Relaxed structures: Pm-3m HfIr3(110) on R-3m Bi2Te3(0001)

4 cells of HfIr3(110) on 5 of Bi2Te3(0001), with [001] along [10-10]; the film is strained by −1.1% and −3.1% in the plane and +1.6% along its normal. The learned potential PET-MAD placed the film on the substrate, for up to three pairs of terminations. DFT then relaxed up to 6 Å on each side of the interface, with the rest of the substrate held and the rest of the film rigid, and the same atoms of each slab alone.

The interface (30 Bi, 20 Hf, 60 Ir and 45 Te atoms), relaxed in r2SCAN+rVV10:
155
Lattice="0 7.6092 0 -10.983 -3.8046 0 0 0 57.6" pbc="T T F"
Te -10.976 -3.8 7.193
Te -8.779 0.005 7.193
Te -4.386 0.005 7.193
Te -6.583 3.81 7.193
Te -2.189 3.81 7.193
Bi -8.78 -2.531 8.9
Bi -10.976 1.273 8.9
Bi -6.583 1.273 8.9
Bi -2.19 1.273 8.9
Bi -4.386 5.078 8.9
Te -10.979 -1.264 10.964
Te -6.586 -1.264 10.964
Te -8.783 2.54 10.964
Te -4.39 2.54 10.964
Te -2.193 6.345 10.964
Bi -8.786 0 13
Bi -4.393 0 13
Bi 0 0 13
Bi -6.59 3.805 13
Bi -2.197 3.805 13
Te -8.786 -2.536 14.719
Te -6.59 1.268 14.719
Te -2.197 1.268 14.719
Te -4.393 5.073 14.719
Te 0 5.073 14.719
Te -6.59 -1.268 17.732
Te -8.786 2.536 17.732
Te -4.393 2.536 17.732
Te 0 2.536 17.732
Te -2.197 6.341 17.732
Bi -8.786 0 19.451
Bi -4.393 0 19.451
Bi 0 0 19.451
Bi -6.59 3.805 19.451
Bi -2.197 3.805 19.451
Te -8.786 -2.536 21.489
Te -6.59 1.268 21.489
Te -2.197 1.268 21.489
Te -4.393 5.073 21.489
Te 0 5.073 21.489
Bi -6.59 -1.268 23.527
Bi -8.786 2.536 23.527
Bi -4.393 2.536 23.527
Bi 0 2.536 23.527
Bi -2.197 6.341 23.527
Te -8.786 0 25.246
Te -4.393 0 25.246
Te 0 0 25.246
Te -6.59 3.805 25.246
Te -2.197 3.805 25.246
Te -8.786 -2.536 28.259
Te -6.59 1.268 28.259
Te -2.197 1.268 28.259
Te -4.393 5.073 28.259
Te 0 5.073 28.259
Bi -6.59 -1.268 29.978
Bi -8.786 2.536 29.978
Bi -4.393 2.536 29.978
Bi 0 2.536 29.978
Bi -2.197 6.341 29.978
Te -4.372 -0.091 31.936
Te -0.002 0.059 32.031
Te -2.213 3.716 31.961
Te -6.589 3.867 32.023
Te -8.785 -0.111 32.137
Bi -6.455 1.345 33.408
Bi -0.15 5.152 33.444
Bi -3.243 1.417 35.405
Bi -3.219 5.815 35.397
Bi -8.716 -2.418 35.472
Te -8.731 2.112 35.607
Te -6.065 -0.242 36.448
Te -0.586 -0.165 36.441
Te -5.768 3.632 36.417
Te -0.506 3.564 36.433
Ir -10.054 -2.109 37.856
Ir -7.382 -2.147 37.856
Ir -10.059 1.698 37.877
Ir -7.39 1.71 37.872
Ir -4.572 1.675 37.856
Ir -1.904 1.705 37.862
Ir -4.556 5.532 37.857
Ir -1.892 5.498 37.86
Ir -8.714 -0.219 39.221
Ir -3.22 -0.204 39.232
Ir -8.731 3.6 39.241
Ir -3.24 3.602 39.223
Hf -5.979 3.595 39.342
Hf -0.484 7.405 39.346
Hf -5.97 -0.207 39.356
Hf -0.487 3.598 39.356
Ir -10.083 -2.107 40.701
Ir -7.359 -2.109 40.7
Ir -10.09 1.691 40.687
Ir -7.356 1.693 40.686
Ir -4.594 1.696 40.699
Ir -1.867 1.7 40.693
Ir -4.595 5.498 40.692
Ir -1.868 5.498 40.699
Hf -8.721 -0.204 42.088
Ir -5.975 -0.206 42.107
Hf -3.23 -0.207 42.087
Hf -8.724 3.593 42.088
Ir -5.98 3.597 42.103
Hf -3.232 3.598 42.089
Ir -0.485 3.597 42.108
Ir -0.486 7.401 42.101
Ir -10.096 -2.109 43.508
Ir -7.35 -2.11 43.508
Ir -10.096 1.696 43.508
Ir -7.35 1.694 43.508
Ir -4.605 1.696 43.508
Ir -1.858 1.694 43.508
Ir -4.605 5.5 43.508
Ir -1.858 5.499 43.508
Ir -8.724 -0.207 44.917
Hf -5.978 -0.207 44.918
Ir -3.233 -0.207 44.917
Ir -8.724 3.598 44.917
Hf -5.978 3.597 44.918
Ir -3.233 3.598 44.917
Hf -0.486 3.597 44.918
Hf -0.486 7.402 44.918
Ir -10.103 -2.11 46.322
Ir -7.341 -2.111 46.324
Ir -10.103 1.694 46.322
Ir -7.341 1.694 46.324
Ir -4.611 1.694 46.322
Ir -1.849 1.694 46.324
Ir -4.611 5.499 46.322
Ir -1.849 5.499 46.324
Hf -8.725 -0.207 47.715
Hf -3.233 -0.207 47.715
Hf -8.725 3.598 47.715
Hf -3.233 3.598 47.715
Ir -5.976 -0.208 47.772
Ir -5.976 3.596 47.772
Ir -0.484 3.596 47.772
Ir -0.484 7.401 47.772
Ir -10.09 -2.113 49.186
Ir -7.352 -2.113 49.179
Ir -10.09 1.692 49.186
Ir -7.352 1.692 49.179
Ir -4.599 1.692 49.186
Ir -1.861 1.692 49.179
Ir -4.599 5.497 49.186
Ir -1.861 5.497 49.179
Ir -8.722 -0.209 50.463
Hf -5.979 -0.209 50.469
Ir -3.23 -0.209 50.463
Ir -8.722 3.595 50.463
Hf -5.979 3.596 50.469
Ir -3.23 3.595 50.463
Hf -0.487 3.596 50.469
Hf -0.487 7.401 50.469

The strained slab of Pm-3m HfIr3(110) alone (20 Hf and 60 Ir atoms), relaxed in r2SCAN+rVV10:
80
Lattice="0 7.6092 0 -10.983 -3.8046 0 0 0 25.6" pbc="T T F"
Ir -10.103 -2.102 6.551
Ir -7.348 -2.117 6.551
Ir -10.103 1.702 6.551
Ir -7.348 1.688 6.551
Ir -4.612 1.702 6.551
Ir -1.857 1.688 6.551
Ir -4.612 5.507 6.551
Ir -1.857 5.493 6.551
Ir -8.726 -0.207 7.839
Hf -5.981 -0.207 7.845
Ir -3.235 -0.207 7.839
Ir -8.726 3.598 7.839
Hf -5.981 3.597 7.845
Ir -3.235 3.597 7.839
Hf -0.489 3.597 7.845
Hf -0.489 7.402 7.845
Ir -10.099 -2.112 9.251
Ir -7.354 -2.107 9.251
Ir -10.099 1.693 9.251
Ir -7.354 1.697 9.251
Ir -4.607 1.693 9.251
Ir -1.862 1.697 9.251
Ir -4.607 5.497 9.251
Ir -1.862 5.502 9.251
Hf -8.726 -0.207 10.675
Ir -5.981 -0.207 10.665
Hf -3.235 -0.207 10.675
Hf -8.726 3.597 10.675
Ir -5.981 3.597 10.665
Hf -3.235 3.597 10.675
Ir -0.489 3.597 10.665
Ir -0.489 7.402 10.665
Ir -10.1 -2.109 12.07
Ir -7.353 -2.11 12.071
Ir -10.1 1.696 12.07
Ir -7.353 1.694 12.071
Ir -4.608 1.696 12.07
Ir -1.861 1.694 12.071
Ir -4.608 5.5 12.07
Ir -1.861 5.499 12.071
Ir -8.727 -0.207 13.48
Hf -5.981 -0.207 13.48
Ir -3.236 -0.207 13.48
Ir -8.727 3.598 13.48
Hf -5.981 3.597 13.48
Ir -3.236 3.598 13.48
Hf -0.49 3.597 13.48
Hf -0.49 7.402 13.48
Ir -10.106 -2.11 14.884
Ir -7.344 -2.11 14.886
Ir -10.106 1.695 14.884
Ir -7.344 1.694 14.886
Ir -4.614 1.695 14.884
Ir -1.853 1.694 14.886
Ir -4.614 5.499 14.884
Ir -1.853 5.499 14.886
Hf -8.728 -0.207 16.277
Ir -5.979 -0.208 16.334
Hf -3.237 -0.207 16.277
Hf -8.728 3.598 16.277
Ir -5.979 3.596 16.334
Hf -3.237 3.598 16.277
Ir -0.488 3.596 16.334
Ir -0.488 7.401 16.334
Ir -10.094 -2.112 17.748
Ir -7.355 -2.112 17.741
Ir -10.094 1.692 17.748
Ir -7.355 1.692 17.741
Ir -4.602 1.692 17.748
Ir -1.864 1.692 17.741
Ir -4.602 5.497 17.748
Ir -1.864 5.497 17.741
Ir -8.725 -0.209 19.025
Hf -5.982 -0.209 19.031
Ir -3.234 -0.209 19.025
Ir -8.725 3.595 19.025
Hf -5.982 3.596 19.031
Ir -3.234 3.595 19.025
Hf -0.491 3.596 19.031
Hf -0.491 7.401 19.031

The interface (30 Bi, 20 Hf, 60 Ir and 45 Te atoms), relaxed in r2SCAN+rVV10:
155
Lattice="0 7.6092 0 -10.983 -3.8046 0 0 0 57.6" pbc="T T F"
Te -10.976 -3.8 7.095
Te -8.779 0.005 7.095
Te -4.386 0.005 7.095
Te -6.583 3.81 7.095
Te -2.189 3.81 7.095
Bi -8.78 -2.531 8.802
Bi -10.976 1.273 8.802
Bi -6.583 1.273 8.802
Bi -2.19 1.273 8.802
Bi -4.386 5.078 8.802
Te -10.979 -1.264 10.866
Te -6.586 -1.264 10.866
Te -8.783 2.54 10.866
Te -4.39 2.54 10.866
Te -2.193 6.345 10.866
Bi -8.786 0 12.903
Bi -4.393 0 12.903
Bi 0 0 12.903
Bi -6.59 3.805 12.903
Bi -2.197 3.805 12.903
Te -8.786 -2.536 14.622
Te -6.59 1.268 14.622
Te -2.197 1.268 14.622
Te -4.393 5.073 14.622
Te 0 5.073 14.622
Te -6.59 -1.268 17.634
Te -8.786 2.536 17.634
Te -4.393 2.536 17.634
Te 0 2.536 17.634
Te -2.197 6.341 17.634
Bi -8.786 0 19.353
Bi -4.393 0 19.353
Bi 0 0 19.353
Bi -6.59 3.805 19.353
Bi -2.197 3.805 19.353
Te -8.786 -2.536 21.391
Te -6.59 1.268 21.391
Te -2.197 1.268 21.391
Te -4.393 5.073 21.391
Te 0 5.073 21.391
Bi -6.59 -1.268 23.43
Bi -8.786 2.536 23.43
Bi -4.393 2.536 23.43
Bi 0 2.536 23.43
Bi -2.197 6.341 23.43
Te -8.786 0 25.149
Te -4.393 0 25.149
Te 0 0 25.149
Te -6.59 3.805 25.149
Te -2.197 3.805 25.149
Te -8.786 -2.536 28.161
Te -6.59 1.268 28.161
Te -2.197 1.268 28.161
Te -4.393 5.073 28.161
Te 0 5.073 28.161
Bi -6.59 -1.268 29.88
Bi -8.786 2.536 29.88
Bi -4.393 2.536 29.88
Bi 0 2.536 29.88
Bi -2.197 6.341 29.88
Te -4.43 -0.113 31.775
Te -6.588 3.803 31.94
Te -8.725 -0.029 31.987
Te -2.196 3.861 32.016
Te -0.027 7.579 31.953
Bi -8.837 -2.497 33.688
Bi -2.666 1.536 33.744
Bi -10.753 1.358 33.942
Bi -5.825 1.424 34.002
Te -0.096 2.561 35.463
Bi -4.539 -1.036 35.776
Te -8.342 2.621 36.108
Te -7.568 -1.194 36.349
Te -1.486 6.426 36.313
Te -3.767 2.717 36.499
Ir -8.313 0.742 37.935
Ir -2.856 0.685 37.905
Ir -8.319 4.519 37.948
Hf -0.053 0.788 38.024
Hf -0.037 4.461 38.026
Ir -2.799 4.615 37.974
Hf -5.607 0.757 38.075
Hf -5.595 4.57 38.055
Ir -1.477 2.631 39.33
Ir -9.659 -1.177 39.394
Ir -6.971 -1.162 39.426
Ir -4.182 -1.163 39.38
Ir -9.687 2.631 39.385
Ir -6.973 2.656 39.389
Ir -4.178 2.655 39.377
Ir -1.446 6.457 39.393
Hf -8.325 0.746 40.834
Ir -5.57 0.749 40.774
Hf -2.82 0.743 40.817
Ir -0.081 0.755 40.77
Hf -8.326 4.534 40.844
Ir -5.567 4.541 40.767
Hf -2.814 4.543 40.829
Ir -0.086 4.53 40.769
Ir -9.692 -1.159 42.217
Ir -6.942 -1.165 42.211
Ir -4.199 -1.157 42.198
Ir -9.698 2.645 42.205
Ir -6.94 2.641 42.211
Ir -4.195 2.646 42.206
Ir -1.453 2.636 42.212
Ir -1.449 6.443 42.194
Ir -8.318 0.741 43.621
Hf -5.571 0.74 43.622
Ir -2.826 0.741 43.621
Hf -0.08 0.74 43.622
Ir -8.318 4.545 43.621
Hf -5.571 4.545 43.622
Ir -2.826 4.545 43.621
Hf -0.08 4.545 43.622
Ir -9.689 -1.163 45.032
Ir -6.944 -1.162 45.031
Ir -4.197 -1.163 45.032
Ir -9.689 2.642 45.032
Ir -6.944 2.643 45.031
Ir -4.197 2.642 45.032
Ir -1.452 2.643 45.031
Ir -1.452 6.448 45.031
Hf -8.318 0.741 46.431
Ir -5.57 0.74 46.426
Hf -2.827 0.741 46.431
Ir -0.079 0.74 46.426
Hf -8.318 4.546 46.431
Ir -5.57 4.545 46.426
Hf -2.827 4.546 46.431
Ir -0.079 4.545 46.426
Ir -9.692 -1.162 47.837
Ir -6.939 -1.163 47.836
Ir -4.201 -1.162 47.837
Ir -9.692 2.643 47.837
Ir -6.939 2.641 47.836
Ir -4.201 2.643 47.837
Ir -1.448 2.641 47.836
Ir -1.448 6.446 47.836
Hf -5.571 0.741 49.237
Hf -0.079 0.741 49.237
Hf -5.571 4.545 49.237
Hf -0.079 4.545 49.237
Ir -8.316 0.74 49.289
Ir -2.824 0.74 49.289
Ir -8.316 4.545 49.289
Ir -2.824 4.545 49.289
Ir -9.67 -1.165 50.53
Ir -6.955 -1.162 50.531
Ir -4.178 -1.165 50.53
Ir -9.67 2.64 50.53
Ir -6.955 2.642 50.531
Ir -4.178 2.64 50.53
Ir -1.464 2.643 50.531
Ir -1.464 6.447 50.531

The strained slab of Pm-3m HfIr3(110) alone (20 Hf and 60 Ir atoms), relaxed in r2SCAN+rVV10:
80
Lattice="0 7.6092 0 -10.983 -3.8046 0 0 0 25.6" pbc="T T F"
Ir -8.327 0.726 6.583
Hf -5.581 0.726 6.57
Ir -2.836 0.726 6.583
Hf -0.09 0.726 6.57
Ir -8.327 4.531 6.583
Hf -5.581 4.53 6.57
Ir -2.836 4.531 6.583
Hf -0.09 4.53 6.57
Ir -9.687 -1.173 7.842
Ir -6.968 -1.18 7.842
Ir -4.195 -1.173 7.842
Ir -9.687 2.632 7.842
Ir -6.968 2.624 7.842
Ir -4.195 2.632 7.842
Ir -1.476 2.625 7.842
Ir -1.476 6.429 7.842
Hf -8.327 0.726 9.336
Ir -5.581 0.726 9.256
Hf -2.836 0.726 9.336
Ir -0.09 0.726 9.256
Hf -8.327 4.531 9.336
Ir -5.581 4.531 9.256
Hf -2.836 4.531 9.336
Ir -0.09 4.531 9.256
Ir -9.704 -1.176 10.713
Ir -6.95 -1.177 10.713
Ir -4.213 -1.176 10.713
Ir -9.704 2.628 10.713
Ir -6.95 2.628 10.713
Ir -4.213 2.628 10.713
Ir -1.458 2.628 10.713
Ir -1.458 6.433 10.713
Ir -8.328 0.726 12.122
Hf -5.581 0.726 12.123
Ir -2.836 0.726 12.122
Hf -0.09 0.726 12.123
Ir -8.328 4.531 12.122
Hf -5.581 4.53 12.123
Ir -2.836 4.531 12.122
Hf -0.09 4.53 12.123
Ir -9.699 -1.177 13.532
Ir -6.954 -1.176 13.532
Ir -4.207 -1.177 13.532
Ir -9.699 2.628 13.532
Ir -6.954 2.629 13.532
Ir -4.207 2.628 13.532
Ir -1.462 2.629 13.532
Ir -1.462 6.433 13.532
Hf -8.328 0.727 14.931
Ir -5.58 0.726 14.926
Hf -2.836 0.727 14.931
Ir -0.089 0.726 14.926
Hf -8.328 4.531 14.931
Ir -5.58 4.53 14.926
Hf -2.836 4.531 14.931
Ir -0.089 4.53 14.926
Ir -9.702 -1.176 16.338
Ir -6.949 -1.178 16.337
Ir -4.21 -1.176 16.338
Ir -9.702 2.628 16.338
Ir -6.949 2.627 16.337
Ir -4.21 2.628 16.338
Ir -1.457 2.627 16.337
Ir -1.457 6.431 16.337
Hf -5.58 0.726 17.738
Hf -0.089 0.727 17.738
Hf -5.58 4.531 17.738
Hf -0.089 4.531 17.738
Ir -8.326 0.726 17.789
Ir -2.834 0.726 17.789
Ir -8.326 4.531 17.789
Ir -2.834 4.531 17.789
Ir -9.68 -1.179 19.031
Ir -6.965 -1.176 19.032
Ir -4.188 -1.179 19.031
Ir -9.68 2.625 19.031
Ir -6.965 2.628 19.032
Ir -4.188 2.625 19.031
Ir -1.473 2.628 19.032
Ir -1.473 6.433 19.032
